Relaxed crystal structures

Li4V7O12 (P21), relaxed in r2SCAN+U:
{"group": "P2_1", "cell": {"a": 5.07, "b": 8.748, "c": 9.746, "beta": 99.8}, "sites": [["Li", "2a", 0.0005, 0, 0.2435], ["Li", "2a", 0.2567, 0.0059, 0.9993], ["Li", "2a", 0.4933, 0.0127, 0.7594], ["Li", "2a", 0.4917, 0.1696, 0.2399], ["V", "2a", 0.0114, 0.8486, 0.7577], ["V", "2a", 0.238, 0.1743, 0.503], ["V", "2a", 0.2364, 0.6647, 0.0016], ["V", "2a", 0.2472, 0.3322, 0.9929], ["V", "2a", 0.2502, 0.5244, 0.4963], ["V", "2a", 0.2507, 0.8423, 0.4973], ["V", "2a", 0.4818, 0.8421, 0.2447], ["O", "2a", 0.121, 0.1806, 0.1212], ["O", "2a", 0.1303, 0.6815, 0.6272], ["O", "2a", 0.1304, 0.0089, 0.6218], ["O", "2a", 0.1283, 0.4924, 0.1142], ["O", "2a", 0.1409, 0.8372, 0.1244], ["O", "2a", 0.1497, 0.3512, 0.6152], ["O", "2a", 0.3491, 0.3451, 0.3791], ["O", "2a", 0.3601, 0.8291, 0.8782], ["O", "2a", 0.369, 0.4941, 0.8738], ["O", "2a", 0.3705, 0.0154, 0.3782], ["O", "2a", 0.3927, 0.6793, 0.3758], ["O", "2a", 0.4074, 0.1769, 0.8858]]}

Li4V7O12 (C2/m), relaxed in r2SCAN+U:
{"group": "C2/m", "cell": {"a": 9.882, "b": 8.931, "c": 5.054, "beta": 100.7}, "sites": [["V", "2a", 0, 0, 0], ["Li", "4g", 0, 0.3452, 0], ["Li", "4h", 0, 0.1892, 0.5], ["V", "4i", 0.2492, 0, 0.7416], ["V", "8j", 0.2537, 0.1668, 0.2519], ["O", "4i", 0.133, 0, 0.3755], ["O", "8j", 0.1403, 0.3276, 0.3734], ["O", "4i", 0.6438, 0, 0.8893], ["O", "8j", 0.1304, 0.1663, 0.8775]]}

SrV4O9 (P4/n), relaxed in r2SCAN+U:
{"group": "P4/n", "origin": 2, "cell": {"a": 8.352, "c": 5.331}, "sites": [["Sr", "2c", 0.25, 0.25, 0.3546], ["V", "8g", 0.0373, 0.6589, 0.1205], ["O", "2a", 0.25, 0.75, 0], ["O", "8g", 0.0065, 0.6739, 0.4171], ["O", "8g", 0.0421, 0.1426, 0.0314]]}

SrV4O9 (P4/n), relaxed in r2SCAN:
{"group": "P4/n", "origin": 2, "cell": {"a": 8.342, "c": 5.334}, "sites": [["Sr", "2c", 0.25, 0.25, 0.3558], ["V", "8g", 0.0373, 0.6591, 0.119], ["O", "2a", 0.25, 0.75, 0], ["O", "8g", 0.0066, 0.6738, 0.4152], ["O", "8g", 0.0423, 0.1424, 0.0318]]}

AlVO4 (P-1), relaxed in r2SCAN+U:
{"group": "P-1", "cell": {"a": 6.524, "b": 7.746, "c": 9.121, "alpha": 96.21, "beta": 107.21, "gamma": 101.42}, "sites": [["Al", "2i", 0.0371, 0.1926, 0.4924], ["Al", "2i", 0.2509, 0.8003, 0.0917], ["Al", "2i", 0.4608, 0.3829, 0.7101], ["V", "2i", 0.0029, 0.4965, 0.7554], ["V", "2i", 0.1959, 0.1001, 0.8439], ["V", "2i", 0.4831, 0.1997, 0.375], ["O", "2i", 0.0426, 0.2008, 0.9257], ["O", "2i", 0.0491, 0.0233, 0.6426], ["O", "2i", 0.0491, 0.3487, 0.352], ["O", "2i", 0.1552, 0.3684, 0.6741], ["O", "2i", 0.1597, 0.5975, 0.9322], ["O", "2i", 0.2486, 0.6354, 0.2365], ["O", "2i", 0.2529, 0.7973, 0.5325], ["O", "2i", 0.2578, 0.9347, 0.9342], ["O", "2i", 0.3546, 0.2267, 0.524], ["O", "2i", 0.358, 0.0093, 0.2459], ["O", "2i", 0.4561, 0.2426, 0.861], ["O", "2i", 0.4779, 0.382, 0.2852]]}
